Relaxed surfaces of LiSc7B8O4 (P-3m1)

Miller indices refer to the conventional cell with roughly a = 3.1 Å, c = 24.3 Å. A slab's termination, or an adsorbate's site, needn't be the most stable one. Unless it was free, the lattice is the bulk crystal's, which may come from another functional.

A (0001) slab (8 B, 1 Li, 4 O and 7 Sc atoms), relaxed in r2SCAN with the first 12 atoms held:
20
Lattice="3.1162 0 0 -1.5581 2.6987 0 0 0 37.9285" pbc="T T F"
B 1.558 0.9 13.045
B 0 0 13.053
Sc 0 1.799 14.781
O 1.558 0.9 16.147
Sc 0 0 17.519
B 0 1.799 19.135
B 1.558 0.9 19.178
Li 0 0 20.913
B 0 1.799 22.649
B 1.558 0.9 22.691
Sc 0 0 24.308
O 0 1.799 25.68
O 0 1.799 7.714
Sc 0 0 8.508
O 1.558 0.9 9.941
Sc 0 1.799 11.337
Sc 1.558 0.9 27.025
B 0 0 28.728
B 0 1.799 28.797
Sc 1.558 0.9 30.49

A (0001) slab (16 B, 2 Li, 8 O and 14 Sc atoms), relaxed in r2SCAN:
40
Lattice="3.1162 0 0 0 5.3975 0 0 0 39.4011" pbc="T T F"
Li 0 5.381 7.829
B 1.558 0.9 9.206
B 0 1.798 9.18
B 0 3.599 9.24
B 1.558 4.485 9.185
Sc 1.558 2.699 10.841
Sc 0 5.389 10.882
O 0 1.791 12.207
O 1.558 4.505 12.218
Sc 1.558 0.901 13.587
Sc 0 3.596 13.578
B 0 0 15.311
B 0 1.799 15.318
B 1.558 2.699 15.307
B 1.558 4.498 15.316
Sc 1.558 0.9 17.015
Sc 0 3.598 17.015
O 0 1.799 18.488
O 1.558 4.498 18.487
Sc 0 0 19.701
Sc 1.558 2.699 19.7
O 1.558 0.899 20.913
O 0 3.598 20.914
Sc 0 1.799 22.386
Sc 1.558 4.498 22.386
B 0 0 24.094
B 1.558 0.9 24.084
B 1.558 2.699 24.09
B 0 3.598 24.085
Sc 0 1.797 25.814
Sc 1.558 4.5 25.823
O 1.558 0.908 27.194
O 0 3.591 27.183
Sc 1.558 2.707 28.519
Sc 0 0 28.56
B 1.558 0.9 30.221
B 0 1.799 30.195
B 0 3.612 30.216
B 1.558 4.497 30.161
Li 1.558 2.715 31.572
